Relaxed structures: P42/n Hf3Ge(110) on P-43m Cu3NbS4(110)

1 cell of Hf3Ge(110) on 2 of Cu3NbS4(110), with [001] along [001]; the film is strained by +1.0% and +0.1% in the plane and −0.2% along its normal. The learned potential PET-MAD placed the film on the substrate, for up to three pairs of terminations. DFT then relaxed up to 6 Å on each side of the interface, with the rest of the substrate held and the rest of the film rigid, and the same atoms of each slab alone.

The interface (30 Cu, 16 Ge, 48 Hf, 10 Nb and 40 S atoms), relaxed in r2SCAN+rVV10:
144
Lattice="5.4478 0 0 0 15.4086 0 0 0 46.08" pbc="T T F"
S 4.175 4.192 6.51
S 4.175 11.896 6.51
Cu 2.966 5.982 6.95
Cu 2.966 13.686 6.95
Nb 2.737 3.847 8.333
Nb 2.737 11.551 8.333
S 1.358 2.036 8.4
Cu 0.012 3.937 8.435
S 1.358 9.74 8.4
Cu 0.012 11.641 8.435
S 1.399 5.806 8.507
S 1.399 13.51 8.507
Cu 2.665 1.929 10.303
S 4.035 3.815 10.253
Cu 2.665 9.633 10.303
S 4.035 11.519 10.253
S 4.059 0.001 10.37
Cu 2.767 5.737 10.359
S 4.059 7.705 10.37
Cu 2.767 13.441 10.359
Cu 0 0 12.252
Nb 2.724 0 12.252
S 1.389 1.887 12.252
S 1.389 5.817 12.252
Cu 0 7.704 12.252
Nb 2.724 7.704 12.252
S 1.389 9.592 12.252
S 1.389 13.521 12.252
S 4.059 0 14.14
S 4.059 7.704 14.14
Cu 2.724 1.926 14.179
S 4.059 3.852 14.217
Cu 2.724 5.778 14.179
Cu 2.724 9.63 14.179
S 4.059 11.556 14.217
Cu 2.724 13.482 14.179
S 1.389 1.965 16.105
Cu 0 3.852 16.105
Nb 2.724 3.852 16.105
S 1.389 5.74 16.105
S 1.389 9.669 16.105
Cu 0 11.556 16.105
Nb 2.724 11.556 16.105
S 1.389 13.444 16.105
Cu 2.724 1.926 18.031
S 4.059 3.852 17.992
Cu 2.724 5.778 18.031
Cu 2.724 9.63 18.031
S 4.059 11.556 17.992
Cu 2.724 13.482 18.031
S 4.059 0 18.069
S 4.059 7.704 18.069
Cu 0 0 19.957
Nb 2.724 0 19.957
S 1.389 1.887 19.957
S 1.389 5.817 19.957
Cu 0 7.704 19.957
Nb 2.724 7.704 19.957
S 1.389 9.592 19.957
S 1.389 13.521 19.957
S 4.192 11.443 21.731
S 4.168 7.79 21.776
Cu 2.716 9.719 21.839
Cu 2.852 13.321 21.793
Cu 2.561 5.846 21.909
S 4.031 15.383 21.898
Cu 2.579 1.823 22.006
S 3.554 3.85 21.958
Cu 0.475 11.101 23.094
Cu 5.087 3.862 23.433
S 0.851 1.956 23.478
S 1.505 13.101 23.663
Cu 4.663 7.206 23.928
Cu 2.733 15.14 23.916
S 1.717 9.449 23.992
Nb 3.271 11.437 23.974
Nb 2.28 3.945 24.072
S 2.447 6.468 24.151
S 0.278 4.927 25.278
S 4.426 13.077 25.312
Hf 3.647 9.031 25.64
Hf 1.499 1.332 25.743
Hf 0.599 10.802 25.918
Hf 0.979 7.511 26.041
Hf 4.141 2.997 26.061
Hf 1.355 13.724 26.145
Hf 3.756 6 26.312
Hf 4.088 15.342 26.289
Hf 1.399 4.275 27.42
Hf 3.637 11.977 27.435
Ge 2.175 9.55 27.855
Ge 2.81 1.853 28.055
Hf 4.95 9.208 28.426
Hf 0.064 1.531 28.531
Ge 5.359 6.442 28.538
Ge 5.1 14.136 28.56
Hf 2.55 7.026 28.899
Hf 2.411 14.686 28.92
Hf 1.067 11.88 29.025
Hf 3.898 4.216 29.106
Hf 1.112 4.707 30.607
Hf 3.891 12.408 30.603
Hf 2.336 1.899 30.746
Hf 2.651 9.601 30.664
Ge 5.022 2.465 31.064
Hf 5.07 7.415 31.109
Ge 5.421 10.171 31.063
Hf 5.38 15.118 31.11
Ge 2.306 7.028 31.694
Ge 2.695 14.734 31.693
Hf 3.712 4.621 32.196
Hf 1.289 12.322 32.195
Hf 3.825 1.373 33.393
Hf 1.173 9.079 33.393
Hf 0.991 2.973 33.463
Hf 4.01 10.678 33.464
Hf 0.99 5.902 33.846
Hf 4.007 13.61 33.847
Hf 3.834 7.51 33.914
Hf 1.165 15.21 33.915
Hf 3.712 4.248 35.086
Hf 1.285 11.954 35.086
Ge 2.308 1.835 35.639
Ge 2.692 9.539 35.639
Hf 5.066 1.456 36.221
Ge 5.024 6.415 36.236
Hf 5.38 9.161 36.222
Ge 5.424 14.12 36.237
Hf 2.336 6.982 36.617
Hf 2.663 14.684 36.617
Hf 1.111 4.173 36.708
Hf 3.885 11.879 36.708
Hf 3.863 4.694 38.198
Hf 1.129 12.396 38.196
Hf 2.532 1.864 38.423
Hf 2.464 9.567 38.425
Ge 5.296 2.437 38.84
Hf 5.274 7.385 38.809
Ge 5.148 10.143 38.847
Hf 5.168 15.087 38.81
Ge 2.582 7.018 39.416
Ge 2.412 14.726 39.417
Hf 1.219 4.695 39.631
Hf 3.772 12.403 39.627

The strained slab of P42/n Hf3Ge(110) alone (16 Ge and 48 Hf atoms), relaxed in r2SCAN+rVV10:
64
Lattice="5.4478 0 0 0 15.4086 0 0 0 28" pbc="T T F"
Hf 1.28 1.264 7.027
Hf 3.744 8.968 7.027
Hf 4.293 2.963 7.392
Hf 0.731 10.667 7.392
Hf 1.058 7.636 7.512
Hf 3.966 15.341 7.512
Hf 3.791 6.002 7.659
Hf 1.232 13.706 7.659
Hf 1.315 4.306 8.703
Hf 3.709 12.01 8.703
Ge 2.737 1.872 9.291
Ge 2.286 9.575 9.29
Hf 0.002 1.512 9.809
Hf 5.021 9.216 9.809
Ge 5.399 6.459 9.882
Ge 5.072 14.164 9.883
Hf 2.61 7.032 10.244
Hf 2.414 14.737 10.244
Hf 3.92 4.215 10.315
Hf 1.105 11.92 10.314
Hf 1.11 4.725 11.906
Hf 3.914 12.43 11.905
Hf 2.347 1.922 12.035
Hf 2.675 9.626 12.035
Ge 5.035 2.493 12.388
Hf 5.082 7.443 12.432
Ge 5.434 10.199 12.387
Hf 5.393 15.146 12.434
Ge 2.319 7.056 13.017
Ge 2.707 14.762 13.017
Hf 3.725 4.649 13.519
Hf 1.302 12.35 13.519
Hf 3.838 1.401 14.717
Hf 1.186 9.107 14.716
Hf 1.004 3.001 14.787
Hf 4.023 10.706 14.787
Hf 1.003 5.931 15.169
Hf 3.847 7.538 15.238
Hf 4.019 13.638 15.17
Hf 1.178 15.239 15.239
Hf 3.724 4.277 16.409
Hf 1.298 11.982 16.409
Ge 2.321 1.863 16.963
Ge 2.705 9.567 16.963
Hf 5.078 1.484 17.545
Hf 5.392 9.189 17.546
Ge 5.037 6.443 17.559
Ge 5.437 14.148 17.561
Hf 2.349 7.011 17.941
Hf 2.675 14.712 17.94
Hf 1.124 4.201 18.032
Hf 3.898 11.907 18.031
Hf 3.875 4.722 19.521
Hf 1.142 12.424 19.52
Hf 2.545 1.892 19.747
Hf 2.477 9.595 19.749
Hf 5.286 7.413 20.132
Hf 5.18 15.115 20.134
Ge 5.308 2.465 20.164
Ge 5.16 10.171 20.17
Ge 2.594 7.046 20.74
Ge 2.424 14.754 20.741
Hf 1.232 4.723 20.954
Hf 3.785 12.431 20.951

The interface (30 Cu, 16 Ge, 48 Hf, 10 Nb and 40 S atoms), relaxed in r2SCAN+rVV10:
144
Lattice="5.4478 0 0 0 15.4086 0 0 0 48" pbc="T T F"
S 4.175 4.192 7.439
S 4.175 11.896 7.439
Cu 2.966 5.982 7.878
Cu 2.966 13.686 7.878
S 1.358 2.036 9.328
Nb 2.737 3.847 9.261
S 1.358 9.74 9.328
Nb 2.737 11.551 9.261
Cu 0.012 3.937 9.363
S 1.399 5.806 9.435
Cu 0.012 11.641 9.363
S 1.399 13.51 9.435
Cu 2.665 1.929 11.231
S 4.035 3.815 11.181
Cu 2.665 9.633 11.231
S 4.035 11.519 11.181
S 4.059 0.001 11.298
Cu 2.767 5.737 11.287
S 4.059 7.705 11.298
Cu 2.767 13.441 11.287
Cu 0 0 13.18
Nb 2.724 0 13.18
S 1.389 1.887 13.18
S 1.389 5.817 13.18
Cu 0 7.704 13.18
Nb 2.724 7.704 13.18
S 1.389 9.592 13.18
S 1.389 13.521 13.18
S 4.059 0 15.068
Cu 2.724 1.926 15.107
S 4.059 3.852 15.145
Cu 2.724 5.778 15.107
S 4.059 7.704 15.068
Cu 2.724 9.63 15.107
S 4.059 11.556 15.145
Cu 2.724 13.482 15.107
S 1.389 1.965 17.033
Cu 0 3.852 17.033
Nb 2.724 3.852 17.033
S 1.389 5.74 17.033
S 1.389 9.669 17.033
Cu 0 11.556 17.033
Nb 2.724 11.556 17.033
S 1.389 13.444 17.033
S 4.059 3.852 18.92
S 4.059 11.556 18.92
S 4.059 0 18.997
Cu 2.724 1.926 18.959
Cu 2.724 5.778 18.959
S 4.059 7.704 18.997
Cu 2.724 9.63 18.959
Cu 2.724 13.482 18.959
Cu 0 0 20.885
Nb 2.724 0 20.885
S 1.389 1.887 20.885
S 1.389 5.817 20.885
Cu 0 7.704 20.885
Nb 2.724 7.704 20.885
S 1.389 9.592 20.885
S 1.389 13.521 20.885
Cu 2.873 2.025 22.737
Cu 2.978 5.643 22.677
S 4.289 3.794 22.753
S 4.083 7.722 22.76
S 4.04 15.384 22.777
Cu 2.624 9.583 22.857
Cu 2.554 13.492 22.855
S 3.666 11.535 23.092
Cu 0.447 3.828 24.338
S 0.73 13.463 24.432
S 1.65 5.713 24.51
S 1.574 1.894 24.632
S 1.139 9.51 24.595
Cu 5.174 11.29 24.7
Nb 3.147 3.861 24.906
Nb 2.434 11.876 25.179
Cu 0.73 0.007 25.634
Cu 1.177 7.568 25.735
S 3.179 13.914 26.126
S 4.419 5.873 26.199
Hf 5.272 12.961 26.906
Hf 1.05 2.408 27.039
Hf 0.943 10.065 27.002
Hf 2.049 5.29 27.111
Ge 3.672 10.691 27.313
Ge 3.752 3.058 27.435
Hf 3.654 0.391 27.534
Hf 3.756 7.953 27.488
Ge 0.859 15.293 28.081
Ge 1.078 7.625 28.169
Hf 2.399 12.882 28.531
Hf 4.949 5.217 28.705
Hf 5.076 1.982 29.763
Hf 2.315 9.678 29.754
Hf 4.912 11.263 29.785
Hf 2.496 3.575 29.886
Hf 4.941 14.175 30.191
Hf 2.338 0.391 30.298
Hf 2.436 6.478 30.255
Hf 5.018 8.12 30.305
Hf 5.183 4.841 31.523
Hf 2.161 12.57 31.462
Ge 1.157 2.435 32
Ge 0.761 10.14 31.999
Hf 3.84 2.047 32.583
Ge 3.88 6.997 32.626
Hf 3.524 9.753 32.583
Ge 3.485 14.7 32.627
Hf 1.115 7.576 32.999
Hf 0.8 15.284 32.999
Hf 2.353 4.769 33.091
Hf 5.016 12.475 33.09
Hf 5.009 5.28 34.667
Hf 2.358 12.985 34.667
Hf 0.801 2.47 34.751
Hf 1.115 10.172 34.751
Ge 3.482 3.049 35.127
Ge 3.881 10.755 35.126
Hf 3.84 0.294 35.173
Hf 3.53 7.999 35.172
Ge 0.766 7.612 35.757
Ge 1.155 15.318 35.756
Hf 2.175 5.213 36.221
Hf 5.192 12.917 36.219
Hf 2.269 1.936 37.467
Hf 5.092 9.64 37.467
Hf 4.855 3.574 37.586
Hf 2.508 11.278 37.589
Hf 4.987 6.474 37.94
Hf 2.38 14.18 37.938
Hf 5.034 0.421 37.98
Hf 2.328 8.125 37.981
Hf 2.243 4.904 39.163
Hf 5.122 12.609 39.162
Ge 0.827 2.475 39.849
Ge 1.089 10.179 39.853
Hf 3.557 2.119 40.095
Hf 3.802 9.826 40.091
Ge 3.602 7.091 40.444
Ge 3.766 14.796 40.441
Hf 0.917 7.531 40.505
Hf 1.002 15.231 40.498
Hf 4.98 4.765 40.607
Hf 2.385 12.472 40.611

The strained slab of P42/n Hf3Ge(110) alone (16 Ge and 48 Hf atoms), relaxed in r2SCAN+rVV10:
64
Lattice="5.4478 0 0 0 15.4086 0 0 0 26.88" pbc="T T F"
Hf 2.418 5.285 6.829
Hf 4.982 12.989 6.83
Hf 1.133 2.479 6.898
Ge 3.854 2.995 6.863
Hf 0.817 10.183 6.9
Ge 3.543 10.699 6.861
Hf 3.618 0.276 7.167
Hf 3.781 7.98 7.167
Ge 1.081 7.563 7.489
Ge 0.869 15.268 7.489
Hf 5.144 5.156 8.163
Hf 2.26 12.862 8.163
Hf 5.035 1.904 9.328
Hf 2.364 9.607 9.328
Hf 2.441 3.576 9.427
Hf 4.954 11.281 9.429
Hf 2.509 6.466 9.74
Hf 4.887 14.171 9.74
Hf 2.305 0.4 9.842
Hf 5.093 8.103 9.842
Hf 5.205 4.818 11.07
Hf 2.197 12.521 11.069
Ge 1.173 2.408 11.56
Ge 0.778 10.113 11.559
Hf 3.857 2.02 12.143
Hf 3.541 9.726 12.143
Ge 3.896 6.969 12.186
Ge 3.502 14.673 12.187
Hf 1.131 7.548 12.559
Hf 5.032 12.447 12.65
Hf 0.817 15.257 12.559
Hf 2.37 4.741 12.651
Hf 5.026 5.253 14.227
Hf 2.374 12.958 14.227
Hf 0.817 2.443 14.311
Hf 1.132 10.145 14.311
Hf 3.857 0.267 14.733
Ge 3.499 3.022 14.687
Hf 3.546 7.972 14.732
Ge 3.897 10.728 14.686
Ge 0.783 7.585 15.316
Ge 1.171 15.291 15.316
Hf 2.191 5.186 15.78
Hf 5.209 12.89 15.779
Hf 2.286 1.909 17.027
Hf 5.109 9.613 17.027
Hf 4.872 3.546 17.145
Hf 2.524 11.251 17.148
Hf 5.051 0.394 17.54
Hf 5.003 6.447 17.5
Hf 2.345 8.098 17.541
Hf 2.396 14.153 17.498
Hf 2.259 4.877 18.722
Hf 5.139 12.582 18.722
Ge 0.844 2.448 19.409
Ge 1.106 10.152 19.413
Hf 3.574 2.092 19.655
Hf 3.819 9.799 19.651
Ge 3.619 7.064 20.004
Ge 3.783 14.768 20.001
Hf 0.934 7.504 20.065
Hf 1.018 15.204 20.058
Hf 4.996 4.738 20.167
Hf 2.402 12.445 20.17

The interface (30 Cu, 16 Ge, 48 Hf, 10 Nb and 40 S atoms), relaxed in r2SCAN+rVV10:
144
Lattice="5.4478 0 0 0 15.4086 0 0 0 48" pbc="T T F"
S 4.175 4.192 7.244
S 4.175 11.896 7.244
Cu 2.966 5.982 7.683
Cu 2.966 13.686 7.683
S 1.358 2.036 9.133
Nb 2.737 3.847 9.066
S 1.358 9.74 9.133
Nb 2.737 11.551 9.066
Cu 0.012 3.937 9.168
S 1.399 5.806 9.24
Cu 0.012 11.641 9.168
S 1.399 13.51 9.24
Cu 2.665 1.929 11.036
S 4.035 3.815 10.986
Cu 2.665 9.633 11.036
S 4.035 11.519 10.986
S 4.059 0.001 11.103
Cu 2.767 5.737 11.092
S 4.059 7.705 11.103
Cu 2.767 13.441 11.092
Cu 0 0 12.986
Nb 2.724 0 12.986
S 1.389 1.887 12.986
S 1.389 5.817 12.986
Cu 0 7.704 12.986
Nb 2.724 7.704 12.986
S 1.389 9.592 12.986
S 1.389 13.521 12.986
S 4.059 0 14.873
Cu 2.724 1.926 14.912
Cu 2.724 5.778 14.912
S 4.059 7.704 14.873
Cu 2.724 9.63 14.912
Cu 2.724 13.482 14.912
S 4.059 3.852 14.95
S 4.059 11.556 14.95
S 1.389 1.965 16.838
Cu 0 3.852 16.838
Nb 2.724 3.852 16.838
S 1.389 5.74 16.838
S 1.389 9.669 16.838
Cu 0 11.556 16.838
Nb 2.724 11.556 16.838
S 1.389 13.444 16.838
S 4.059 3.852 18.725
S 4.059 11.556 18.725
S 4.059 0 18.802
Cu 2.724 1.926 18.764
Cu 2.724 5.778 18.764
S 4.059 7.704 18.802
Cu 2.724 9.63 18.764
Cu 2.724 13.482 18.764
Cu 0 0 20.69
Nb 2.724 0 20.69
S 1.389 1.887 20.69
S 1.389 5.817 20.69
Cu 0 7.704 20.69
Nb 2.724 7.704 20.69
S 1.389 9.592 20.69
S 1.389 13.521 20.69
S 4.04 7.692 22.586
Cu 2.76 9.721 22.626
Cu 2.757 13.381 22.572
S 4.049 15.384 22.573
Cu 2.685 1.897 22.65
Cu 2.648 5.741 22.688
S 3.848 3.837 23.031
S 4.035 11.584 22.987
S 0.874 1.76 24.069
S 1.18 9.63 24.231
S 1.299 13.622 24.326
S 1.092 5.92 24.38
Nb 2.14 3.718 24.628
Nb 2.516 11.578 24.756
Cu 4.721 4.78 25.112
Cu 5.162 13.13 25.854
Cu 2.69 14.223 25.928
Cu 2.577 5.956 25.994
S 3.398 2.065 26.067
S 4.076 9.891 26.051
Hf 0.249 1.207 26.38
Hf 1.959 8.813 26.425
Ge 1.011 3.678 27.2
Ge 1.029 11.336 27.24
Hf 3.756 4.091 27.657
Hf 3.718 11.85 27.696
Ge 3.574 6.877 27.846
Ge 4.12 14.579 27.769
Hf 0.857 6.266 28.164
Hf 1.259 13.905 28.169
Hf 2.518 1.32 28.308
Hf 5.007 9.093 28.266
Hf 5.162 0.856 29.809
Hf 0.92 3.675 29.9
Hf 2.389 8.556 29.87
Hf 1.206 11.375 29.938
Ge 3.617 3.091 30.243
Hf 3.892 5.841 30.333
Ge 3.947 10.796 30.262
Hf 3.659 13.562 30.303
Ge 1.213 6.217 30.908
Ge 0.882 13.929 30.909
Hf 2.302 0.93 31.406
Hf 5.23 8.617 31.406
Hf 2.379 4.182 32.608
Hf 5.174 11.884 32.607
Hf 4.992 2.582 32.678
Hf 2.564 10.285 32.678
Hf 5.166 5.753 33.13
Hf 2.56 7.353 33.061
Hf 2.388 13.453 33.129
Hf 4.992 15.06 33.06
Hf 2.267 1.298 34.332
Hf 5.284 8.999 34.334
Ge 0.855 3.703 34.832
Ge 1.25 11.408 34.833
Hf 3.618 4.09 35.416
Hf 3.934 11.796 35.416
Ge 3.973 6.847 35.46
Ge 3.579 14.552 35.46
Hf 1.208 6.268 35.832
Hf 0.894 13.968 35.833
Hf 5.109 1.369 35.923
Hf 2.447 9.075 35.924
Hf 2.457 0.844 37.56
Hf 1.189 3.671 37.607
Hf 5.092 8.548 37.562
Hf 0.91 11.371 37.603
Ge 3.974 3.076 37.956
Hf 3.556 5.844 38.045
Ge 3.574 10.782 37.957
Hf 3.999 13.546 38.044
Ge 0.821 6.213 38.572
Ge 1.285 13.914 38.572
Hf 5.285 0.933 39.221
Hf 2.264 8.64 39.226
Hf 2.37 2.604 40.161
Hf 5.177 10.311 40.161
Hf 5.065 4.238 40.329
Hf 2.484 11.939 40.334
Hf 4.745 7.296 40.503
Hf 2.811 14.998 40.498
Hf 2.26 5.618 40.812
Hf 5.29 13.325 40.812

The strained slab of P42/n Hf3Ge(110) alone (16 Ge and 48 Hf atoms), relaxed in r2SCAN+rVV10:
64
Lattice="5.4478 0 0 0 15.4086 0 0 0 28" pbc="T T F"
Hf 5.211 1.294 7.052
Hf 2.297 8.999 7.052
Ge 1.135 3.628 7.251
Ge 0.925 11.332 7.251
Ge 3.668 6.769 7.786
Ge 3.84 14.473 7.787
Hf 3.837 4.014 7.895
Hf 3.671 11.719 7.895
Hf 0.974 6.204 8.229
Hf 1.087 13.908 8.23
Hf 2.41 1.338 8.49
Hf 5.098 9.042 8.49
Hf 5.087 0.812 9.977
Hf 0.879 3.624 10.042
Hf 2.421 8.517 9.976
Hf 1.181 11.328 10.043
Ge 3.568 3.066 10.447
Hf 3.923 5.818 10.426
Ge 3.94 10.77 10.446
Hf 3.584 13.523 10.426
Ge 1.23 6.173 11.021
Ge 0.829 13.877 11.021
Hf 2.25 0.887 11.586
Hf 5.26 8.593 11.586
Hf 4.969 2.545 12.825
Hf 2.355 4.145 12.756
Hf 2.54 10.248 12.826
Hf 5.151 11.847 12.755
Hf 2.537 7.317 13.209
Hf 4.968 15.024 13.208
Hf 5.143 5.716 13.277
Hf 2.364 13.417 13.276
Hf 2.243 1.262 14.479
Hf 5.261 8.962 14.482
Ge 0.831 3.667 14.98
Ge 1.227 11.371 14.981
Hf 3.594 4.053 15.564
Ge 3.95 6.81 15.607
Hf 3.91 11.759 15.564
Ge 3.555 14.515 15.607
Hf 1.185 6.231 15.98
Hf 0.87 13.931 15.98
Hf 5.086 1.332 16.071
Hf 2.423 9.038 16.072
Hf 2.434 0.807 17.708
Hf 5.068 8.512 17.71
Hf 1.165 3.634 17.755
Hf 0.887 11.335 17.75
Ge 3.95 3.04 18.104
Ge 3.55 10.746 18.104
Hf 3.532 5.808 18.192
Hf 3.976 13.51 18.192
Ge 0.798 6.177 18.719
Ge 1.262 13.877 18.72
Hf 5.262 0.896 19.369
Hf 2.24 8.604 19.374
Hf 2.346 2.568 20.308
Hf 5.154 10.275 20.308
Hf 5.042 4.202 20.476
Hf 2.46 11.902 20.482
Hf 2.788 14.961 20.646
Hf 4.722 7.259 20.651
Hf 2.236 5.582 20.959
Hf 5.267 13.289 20.96
